Relaxed structures from a DFT study of a free-standing (011) film of 2 cation layers cut from polar orthorhombic (Pmn21) HfO2; indexed on a 3.4 × 5.1 × 3.8 Å cell, bare, faces named by its polarization as cut

They can include metastable forms, forms that only their symmetry keeps from distorting, and reference structures, such as a clean host or a free molecule. Many lattices were held, and may come from another functional. Learned potentials proposed many of the starting structures, and made any amorphous part.

A film (8 Hf and 16 O atoms), relaxed in r2SCAN+rVV10:
24
Lattice="6.8114 0 0 3.4057 6.3776 0 0 0 18.6" pbc="T T F"
O 3.404 0.514 7.029
O 6.809 0.514 7.03
O 5.106 4.03 7.014
O 8.513 4.03 7.014
Hf 3.404 4.851 7.78
Hf 6.81 4.851 7.779
Hf 1.701 1.481 7.948
Hf 5.107 1.481 7.948
O 3.404 2.631 8.507
O 6.809 2.632 8.506
O 5.106 6.001 8.73
O 8.512 6.001 8.73
O 3.404 4.652 9.869
O 6.81 4.654 9.868
O 1.7 1.645 10.091
O 5.108 1.645 10.091
Hf 6.81 2.797 10.649
Hf 3.404 2.794 10.65
Hf 5.106 5.803 10.819
Hf 8.513 5.803 10.819
O 3.404 0.249 11.582
O 6.81 0.244 11.586
O 5.107 3.763 11.568
O 8.512 3.763 11.568

A film (8 Hf and 16 O atoms), relaxed in r2SCAN+rVV10:
24
Lattice="6.8114 0 0 3.4057 6.3776 0 0 0 19.6" pbc="T T F"
O 5.339 4.735 7.013
O 8.417 4.021 7.422
O 6.952 0.756 7.494
Hf 3.592 4.999 7.893
O 3.27 0.571 7.958
Hf 1.78 2.089 8.165
O 3.742 2.959 8.181
Hf 5.142 1.48 8.436
Hf 6.75 4.912 8.383
O 6.634 2.826 8.965
O 8.748 5.882 9.144
O 4.832 5.358 9.462
O 1.968 2.17 10.138
O 4.863 1.646 10.456
O 6.977 4.702 10.635
Hf 6.861 2.615 11.217
Hf 8.469 6.048 11.164
O 3.057 4.569 11.419
Hf 5.019 5.439 11.435
O 6.935 0.58 11.641
Hf 3.207 2.529 11.707
O 3.253 0.394 12.106
O 5.194 3.507 12.178
O 8.272 2.792 12.587

A film (8 Hf and 16 O atoms), relaxed in r2SCAN+rVV10:
24
Lattice="6.8114 0 0 3.4057 6.3776 0 0 0 19.1" pbc="T T F"
O 8.512 4.274 7.019
O 5.106 3.732 7.321
O 3.503 0.547 7.368
O 6.71 0.547 7.367
Hf 5.107 1.755 7.947
Hf 3.316 4.728 8.127
Hf 6.897 4.728 8.127
Hf 1.7 1.357 8.154
O 3.167 2.733 8.723
O 7.045 2.732 8.724
O 5.106 5.832 8.834
O 8.513 5.586 9.167
O 5.106 1.669 9.933
O 1.701 1.423 10.266
O 3.64 4.523 10.377
O 6.574 4.523 10.376
Hf 5.106 5.898 10.946
Hf 3.491 2.527 10.973
Hf 6.721 2.527 10.973
Hf 8.512 5.5 11.153
O 3.503 0.33 11.733
O 6.71 0.331 11.732
O 8.512 3.523 11.779
O 5.107 2.982 12.081
